Relaxed structures from a DFT study of the reaction P (adatom) + Si (top layer) → P (top layer) + Si (adatom) (an adatom's exchange into the top layer) on clean Si(001)-2×1, strained by +3.0% in its plane

They can include metastable forms and reference structures, such as a clean host or a free molecule. Learned potentials proposed many of the starting structures, and made any amorphous part.

A slab (H32PSi112, net moment 1 μB), relaxed in r2SCAN+rVV10 with the first 64 atoms held:
145
Lattice="15.836 0 0 0 15.836 0 0 0 22.5" pbc="T T F"
H 1.98 0.826 6
H 5.939 0.826 6
H 9.898 0.826 6
H 13.857 0.826 6
H 1.98 3.134 6
H 5.939 3.134 6
H 9.898 3.134 6
H 13.857 3.134 6
H 1.98 4.785 6
H 5.939 4.785 6
H 9.898 4.785 6
H 13.857 4.785 6
H 1.98 7.093 6
H 5.939 7.093 6
H 9.898 7.093 6
H 13.857 7.093 6
H 1.98 8.743 6
H 5.939 8.743 6
H 9.898 8.743 6
H 13.857 8.743 6
H 1.98 11.052 6
H 5.939 11.052 6
H 9.898 11.052 6
H 13.857 11.052 6
H 1.98 12.703 6
H 5.939 12.703 6
H 9.898 12.703 6
H 13.857 12.703 6
H 1.98 15.011 6
H 5.939 15.011 6
H 9.898 15.011 6
H 13.857 15.011 6
Si 1.98 1.98 6.943
Si 5.939 1.98 6.943
Si 9.898 1.98 6.943
Si 13.857 1.98 6.943
Si 1.98 5.939 6.943
Si 5.939 5.939 6.943
Si 9.898 5.939 6.943
Si 13.857 5.939 6.943
Si 1.98 9.898 6.943
Si 5.939 9.898 6.943
Si 9.898 9.898 6.943
Si 13.857 9.898 6.943
Si 1.98 13.857 6.943
Si 5.939 13.857 6.943
Si 9.898 13.857 6.943
Si 13.857 13.857 6.943
Si 0 1.98 8.273
Si 3.959 1.98 8.273
Si 7.918 1.98 8.273
Si 11.877 1.98 8.273
Si 0 5.939 8.273
Si 3.959 5.939 8.273
Si 7.918 5.939 8.273
Si 11.877 5.939 8.273
Si 0 9.898 8.273
Si 3.959 9.898 8.273
Si 7.918 9.898 8.273
Si 11.877 9.898 8.273
Si 0 13.857 8.273
Si 3.959 13.857 8.273
Si 7.918 13.857 8.273
Si 11.877 13.857 8.273
Si 7.884 0.003 9.608
Si 11.89 0.002 9.607
Si 3.998 3.961 9.598
Si 7.899 3.96 9.601
Si 11.917 3.957 9.605
Si 15.817 3.96 9.6
Si 3.976 7.919 9.603
Si 7.866 7.92 9.593
Si 11.895 7.922 9.595
Si 15.79 7.919 9.598
Si 4.015 11.874 9.594
Si 7.903 11.875 9.601
Si 11.928 11.877 9.598
Si 15.821 11.876 9.602
Si 3.974 15.831 9.597
Si 15.791 15.832 9.596
Si 1.994 3.959 10.838
Si 9.91 3.97 10.845
Si 1.957 7.927 10.837
Si 9.874 7.928 10.817
Si 2.012 11.874 10.822
Si 9.923 11.877 10.831
Si 1.958 15.822 10.836
Si 9.884 0.027 10.868
Si 5.949 3.964 11.017
Si 13.874 3.957 11.025
Si 5.922 7.923 11.025
Si 13.836 7.925 11.017
Si 5.96 11.865 11.025
Si 13.877 11.873 11.028
Si 5.919 15.818 11.011
Si 13.842 15.818 11.015
Si 1.96 1.977 12.112
Si 1.961 5.938 12.119
Si 9.87 5.96 12.096
Si 1.984 9.905 12.113
Si 9.89 9.899 12.113
Si 1.983 13.843 12.112
Si 9.914 13.861 12.117
Si 9.89 2.018 12.175
Si 5.928 1.965 12.368
Si 13.88 1.958 12.383
Si 5.968 5.944 12.402
Si 13.858 5.95 12.394
Si 5.937 9.894 12.423
Si 13.855 9.896 12.413
Si 5.919 13.842 12.402
Si 13.858 13.845 12.414
Si 0.118 1.868 13.611
Si 3.847 1.988 13.579
Si 7.979 1.979 13.622
Si 11.818 1.995 13.62
Si 3.861 5.926 13.585
Si 11.749 5.935 13.585
Si 0.109 6.044 13.616
Si 8.07 6.021 13.622
Si 0.122 9.817 13.618
Si 8.038 9.776 13.636
Si 3.835 10.013 13.634
Si 11.752 9.986 13.621
Si 3.832 13.727 13.634
Si 11.756 13.757 13.621
Si 0.122 13.927 13.617
Si 8.024 13.873 13.592
Si 2.926 7.962 14.312
Si 10.814 7.95 14.334
Si 8.944 11.83 14.325
Si 1.022 11.872 14.323
Si 2.927 15.781 14.305
Si 0.809 3.957 14.429
Si 11.025 15.813 14.495
Si 3.099 3.958 14.635
Si 8.739 0.007 14.664
Si 8.646 3.979 14.703
Si 11.069 3.96 14.709
Si 0.705 7.931 14.963
Si 8.598 7.901 15.013
Si 3.25 11.87 15.032
Si 11.166 11.867 14.961
Si 0.708 15.815 14.958
P 9.859 3.64 16.501

A slab (H32PSi112, net moment 1 μB), relaxed in r2SCAN+rVV10 with the first 64 atoms held:
145
Lattice="15.836 0 0 0 15.836 0 0 0 22.5" pbc="T T F"
H 1.98 0.826 6
H 5.939 0.826 6
H 9.898 0.826 6
H 13.857 0.826 6
H 1.98 3.134 6
H 5.939 3.134 6
H 9.898 3.134 6
H 13.857 3.134 6
H 1.98 4.785 6
H 5.939 4.785 6
H 9.898 4.785 6
H 13.857 4.785 6
H 1.98 7.093 6
H 5.939 7.093 6
H 9.898 7.093 6
H 13.857 7.093 6
H 1.98 8.743 6
H 5.939 8.743 6
H 9.898 8.743 6
H 13.857 8.743 6
H 1.98 11.052 6
H 5.939 11.052 6
H 9.898 11.052 6
H 13.857 11.052 6
H 1.98 12.703 6
H 5.939 12.703 6
H 9.898 12.703 6
H 13.857 12.703 6
H 1.98 15.011 6
H 5.939 15.011 6
H 9.898 15.011 6
H 13.857 15.011 6
Si 1.98 1.98 6.943
Si 5.939 1.98 6.943
Si 9.898 1.98 6.943
Si 13.857 1.98 6.943
Si 1.98 5.939 6.943
Si 5.939 5.939 6.943
Si 9.898 5.939 6.943
Si 13.857 5.939 6.943
Si 1.98 9.898 6.943
Si 5.939 9.898 6.943
Si 9.898 9.898 6.943
Si 13.857 9.898 6.943
Si 1.98 13.857 6.943
Si 5.939 13.857 6.943
Si 9.898 13.857 6.943
Si 13.857 13.857 6.943
Si 0 1.98 8.273
Si 3.959 1.98 8.273
Si 7.918 1.98 8.273
Si 11.877 1.98 8.273
Si 0 5.939 8.273
Si 3.959 5.939 8.273
Si 7.918 5.939 8.273
Si 11.877 5.939 8.273
Si 0 9.898 8.273
Si 3.959 9.898 8.273
Si 7.918 9.898 8.273
Si 11.877 9.898 8.273
Si 0 13.857 8.273
Si 3.959 13.857 8.273
Si 7.918 13.857 8.273
Si 11.877 13.857 8.273
Si 4.021 0.002 9.602
Si 7.902 0.006 9.609
Si 11.901 0.009 9.62
Si 15.818 -0.001 9.602
Si 3.957 3.947 9.581
Si 7.886 3.958 9.598
Si 11.902 3.958 9.596
Si 15.792 3.958 9.593
Si 3.979 7.929 9.577
Si 7.906 7.917 9.596
Si 11.935 7.917 9.595
Si 15.819 7.92 9.594
Si 3.989 11.873 9.615
Si 7.879 11.875 9.609
Si 11.881 11.871 9.613
Si 15.792 11.876 9.598
Si 1.956 3.946 10.837
Si 9.896 3.977 10.846
Si 1.991 7.922 10.835
Si 9.929 7.925 10.829
Si 1.962 11.885 10.838
Si 2.011 15.832 10.822
Si 9.891 0.033 10.884
Si 9.867 11.853 10.874
Si 5.97 -0.001 11.046
Si 13.871 -0.001 11.025
Si 5.901 3.92 10.969
Si 13.849 3.959 11.012
Si 5.925 7.948 10.964
Si 13.889 7.923 11.021
Si 13.839 11.874 11.017
Si 5.941 11.869 11.05
Si 1.988 1.966 12.111
Si 1.962 5.941 12.109
Si 10.018 5.96 12.109
Si 1.966 9.897 12.121
Si 1.989 13.863 12.114
Si 9.872 13.859 12.136
Si 9.884 2.032 12.178
Si 5.843 5.935 12.231
Si 9.897 9.865 12.165
Si 5.928 1.994 12.43
Si 13.883 1.981 12.396
Si 13.882 5.935 12.384
Si 5.982 9.867 12.429
Si 13.856 9.905 12.402
Si 5.943 13.852 12.437
Si 13.868 13.851 12.399
Si 7.935 5.925 13.311
Si 3.833 1.853 13.636
Si 11.8 2.002 13.613
Si 0.133 2.056 13.617
Si 0.119 5.833 13.606
Si 3.851 5.949 13.574
Si 11.83 6.046 13.618
Si 11.785 9.75 13.634
Si 3.865 9.88 13.586
Si 0.111 10 13.612
Si 0.126 13.775 13.617
Si 11.765 13.868 13.593
Si 3.838 13.974 13.637
Si 8.011 2.084 13.695
Si 8.074 9.808 13.703
Si 8.041 13.766 13.651
Si 2.932 3.906 14.298
Si 10.889 11.802 14.326
Si 2.935 11.921 14.31
Si 1.023 15.832 14.319
Si 0.82 7.916 14.42
Si 8.76 0.009 14.561
Si 11.048 0.019 14.642
Si 8.867 4.144 14.641
Si 9.023 7.734 14.64
Si 3.109 7.916 14.638
Si 11.222 4.024 14.667
Si 8.672 11.811 14.875
Si 0.715 3.948 14.956
Si 0.714 11.886 14.957
Si 3.25 15.831 15.033
Si 11.348 7.887 15.069
P 7.868 5.984 15.578

A slab (H32PSi112, net moment 1 μB), relaxed in r2SCAN+rVV10 with the first 64 atoms held:
145
Lattice="15.836 0 0 0 15.836 0 0 0 22.5" pbc="T T F"
H 1.98 0.826 6
H 5.939 0.826 6
H 9.898 0.826 6
H 13.857 0.826 6
H 1.98 3.134 6
H 5.939 3.134 6
H 9.898 3.134 6
H 13.857 3.134 6
H 1.98 4.785 6
H 5.939 4.785 6
H 9.898 4.785 6
H 13.857 4.785 6
H 1.98 7.093 6
H 5.939 7.093 6
H 9.898 7.093 6
H 13.857 7.093 6
H 1.98 8.743 6
H 5.939 8.743 6
H 9.898 8.743 6
H 13.857 8.743 6
H 1.98 11.052 6
H 5.939 11.052 6
H 9.898 11.052 6
H 13.857 11.052 6
H 1.98 12.703 6
H 5.939 12.703 6
H 9.898 12.703 6
H 13.857 12.703 6
H 1.98 15.011 6
H 5.939 15.011 6
H 9.898 15.011 6
H 13.857 15.011 6
Si 1.98 1.98 6.943
Si 5.939 1.98 6.943
Si 9.898 1.98 6.943
Si 13.857 1.98 6.943
Si 1.98 5.939 6.943
Si 5.939 5.939 6.943
Si 9.898 5.939 6.943
Si 13.857 5.939 6.943
Si 1.98 9.898 6.943
Si 5.939 9.898 6.943
Si 9.898 9.898 6.943
Si 13.857 9.898 6.943
Si 1.98 13.857 6.943
Si 5.939 13.857 6.943
Si 9.898 13.857 6.943
Si 13.857 13.857 6.943
Si 0 1.98 8.273
Si 3.959 1.98 8.273
Si 7.918 1.98 8.273
Si 11.877 1.98 8.273
Si 0 5.939 8.273
Si 3.959 5.939 8.273
Si 7.918 5.939 8.273
Si 11.877 5.939 8.273
Si 0 9.898 8.273
Si 3.959 9.898 8.273
Si 7.918 9.898 8.273
Si 11.877 9.898 8.273
Si 0 13.857 8.273
Si 3.959 13.857 8.273
Si 7.918 13.857 8.273
Si 11.877 13.857 8.273
Si 4.003 -0.001 9.598
Si 3.976 3.958 9.602
Si 7.894 3.969 9.62
Si 11.894 3.965 9.61
Si 15.775 3.96 9.602
Si 0.002 7.905 9.581
Si 4.004 7.917 9.592
Si 7.893 7.918 9.596
Si 11.91 7.917 9.598
Si 3.975 11.88 9.594
Si 7.859 11.876 9.595
Si 11.889 11.876 9.596
Si 15.815 11.888 9.577
Si 7.914 15.831 9.614
Si 11.916 15.834 9.609
Si 15.807 15.832 9.615
Si 1.997 0.007 10.839
Si 1.948 3.955 10.822
Si 2.004 7.905 10.836
Si 9.9 7.938 10.844
Si 1.967 11.88 10.835
Si 9.865 11.886 10.829
Si 9.904 3.993 10.884
Si 9.928 15.812 10.875
Si 5.924 3.957 11.025
Si 13.826 3.958 11.047
Si 5.946 7.918 11.012
Si 13.895 7.879 10.969
Si 5.905 11.882 11.021
Si 13.87 11.906 10.965
Si 5.955 15.833 11.018
Si 13.854 15.827 11.051
Si 1.97 1.986 12.115
Si 9.924 1.983 12.137
Si 1.971 5.925 12.11
Si 1.997 9.898 12.109
Si 9.779 9.921 12.108
Si 1.992 13.855 12.121
Si 9.912 5.994 12.177
Si 13.953 9.893 12.232
Si 9.898 13.825 12.165
Si 5.928 1.974 12.399
Si 13.853 1.974 12.437
Si 5.91 5.94 12.396
Si 13.869 5.952 12.431
Si 5.91 9.894 12.384
Si 13.814 13.825 12.43
Si 5.939 13.863 12.404
Si 11.861 9.879 13.313
Si 3.833 1.898 13.617
Si 8.03 1.991 13.594
Si 0.121 2.098 13.637
Si 0.128 5.811 13.637
Si 3.824 6.018 13.618
Si 7.994 5.957 13.613
Si 3.838 9.791 13.608
Si 0.11 9.907 13.577
Si 7.964 10.011 13.616
Si 8.01 13.708 13.634
Si 0.094 13.836 13.588
Si 3.846 13.955 13.614
Si 11.756 1.887 13.652
Si 11.785 6.04 13.694
Si 11.721 13.766 13.703
Si 1.024 0.042 14.308
Si 2.933 3.956 14.317
Si 1.032 7.865 14.299
Si 8.908 15.761 14.326
Si 3.143 11.872 14.435
Si 8.748 3.977 14.645
Si 11.037 3.964 14.561
Si 8.58 7.985 14.648
Si 10.934 8.1 14.644
Si 10.773 11.692 14.641
Si 0.851 11.873 14.643
Si 11.125 15.769 14.877
Si 3.244 0.008 14.955
Si 0.708 3.954 15.038
Si 3.249 7.907 14.966
Si 8.447 11.846 15.072
P 11.929 9.945 15.58

A slab (H32PSi112, net moment 1 μB), relaxed in r2SCAN+rVV10 with the first 64 atoms held:
145
Lattice="15.836 0 0 0 15.836 0 0 0 22.5" pbc="T T F"
H 1.98 0.826 6
H 5.939 0.826 6
H 9.898 0.826 6
H 13.857 0.826 6
H 1.98 3.134 6
H 5.939 3.134 6
H 9.898 3.134 6
H 13.857 3.134 6
H 1.98 4.785 6
H 5.939 4.785 6
H 9.898 4.785 6
H 13.857 4.785 6
H 1.98 7.093 6
H 5.939 7.093 6
H 9.898 7.093 6
H 13.857 7.093 6
H 1.98 8.743 6
H 5.939 8.743 6
H 9.898 8.743 6
H 13.857 8.743 6
H 1.98 11.052 6
H 5.939 11.052 6
H 9.898 11.052 6
H 13.857 11.052 6
H 1.98 12.703 6
H 5.939 12.703 6
H 9.898 12.703 6
H 13.857 12.703 6
H 1.98 15.011 6
H 5.939 15.011 6
H 9.898 15.011 6
H 13.857 15.011 6
Si 1.98 1.98 6.943
Si 5.939 1.98 6.943
Si 9.898 1.98 6.943
Si 13.857 1.98 6.943
Si 1.98 5.939 6.943
Si 5.939 5.939 6.943
Si 9.898 5.939 6.943
Si 13.857 5.939 6.943
Si 1.98 9.898 6.943
Si 5.939 9.898 6.943
Si 9.898 9.898 6.943
Si 13.857 9.898 6.943
Si 1.98 13.857 6.943
Si 5.939 13.857 6.943
Si 9.898 13.857 6.943
Si 13.857 13.857 6.943
Si 0 1.98 8.273
Si 3.959 1.98 8.273
Si 7.918 1.98 8.273
Si 11.877 1.98 8.273
Si 0 5.939 8.273
Si 3.959 5.939 8.273
Si 7.918 5.939 8.273
Si 11.877 5.939 8.273
Si 0 9.898 8.273
Si 3.959 9.898 8.273
Si 7.918 9.898 8.273
Si 11.877 9.898 8.273
Si 0 13.857 8.273
Si 3.959 13.857 8.273
Si 7.918 13.857 8.273
Si 11.877 13.857 8.273
Si 4.013 0.004 9.608
Si 7.905 0.007 9.611
Si 11.898 0.011 9.622
Si 15.816 0.001 9.606
Si 3.962 3.949 9.587
Si 7.88 3.958 9.597
Si 11.904 3.958 9.595
Si 15.784 3.961 9.591
Si 3.984 7.928 9.578
Si 7.887 7.916 9.578
Si 11.923 7.917 9.589
Si 15.823 7.919 9.593
Si 3.996 11.871 9.617
Si 7.884 11.874 9.614
Si 11.889 11.871 9.611
Si 15.8 11.874 9.602
Si 2.002 0.008 10.84
Si 1.948 3.958 10.822
Si 9.896 3.958 10.829
Si 1.997 7.91 10.836
Si 9.902 7.914 10.798
Si 1.972 11.874 10.842
Si 9.892 0.033 10.892
Si 9.882 11.866 10.872
Si 5.97 0.015 11.043
Si 13.867 0.011 11.03
Si 5.906 3.933 10.985
Si 13.844 3.967 11.02
Si 5.929 7.933 10.967
Si 13.883 7.913 11.003
Si 13.844 11.869 11.024
Si 5.95 11.858 11.067
Si 1.982 1.988 12.113
Si 1.981 5.929 12.109
Si 9.945 5.946 12.062
Si 2.006 9.895 12.122
Si 9.881 9.856 12.118
Si 2.005 13.854 12.12
Si 9.897 13.86 12.15
Si 9.887 2.032 12.185
Si 5.872 5.94 12.264
Si 5.953 2.004 12.44
Si 13.886 1.996 12.409
Si 13.889 5.954 12.396
Si 5.97 9.839 12.442
Si 13.848 9.873 12.394
Si 5.949 13.867 12.423
Si 13.851 13.856 12.398
Si 7.964 5.946 13.37
Si 11.77 6.038 13.545
Si 3.842 1.907 13.618
Si 11.8 2.037 13.62
Si 0.137 2.11 13.636
Si 0.135 5.821 13.63
Si 3.855 6.017 13.6
Si 3.858 9.777 13.622
Si 11.731 9.777 13.572
Si 0.111 9.9 13.592
Si 0.114 13.842 13.589
Si 11.767 13.839 13.625
Si 8.039 13.862 13.643
Si 3.852 13.959 13.622
Si 8.039 2.121 13.717
Si 8.085 9.748 13.688
Si 1.034 0.052 14.309
Si 2.951 3.967 14.313
Si 1.052 7.864 14.309
Si 3.161 11.868 14.436
Si 11.085 0.031 14.647
Si 8.789 0.054 14.613
Si 8.809 11.822 14.569
Si 11.091 11.805 14.64
Si 0.871 11.871 14.637
Si 11.166 4.053 14.687
Si 8.804 4.163 14.789
Si 8.947 7.726 14.753
P 11.266 7.889 14.838
Si 3.253 0.018 14.957
Si 0.723 3.968 15.032
Si 3.273 7.888 14.966
Si 7.674 6.018 15.76
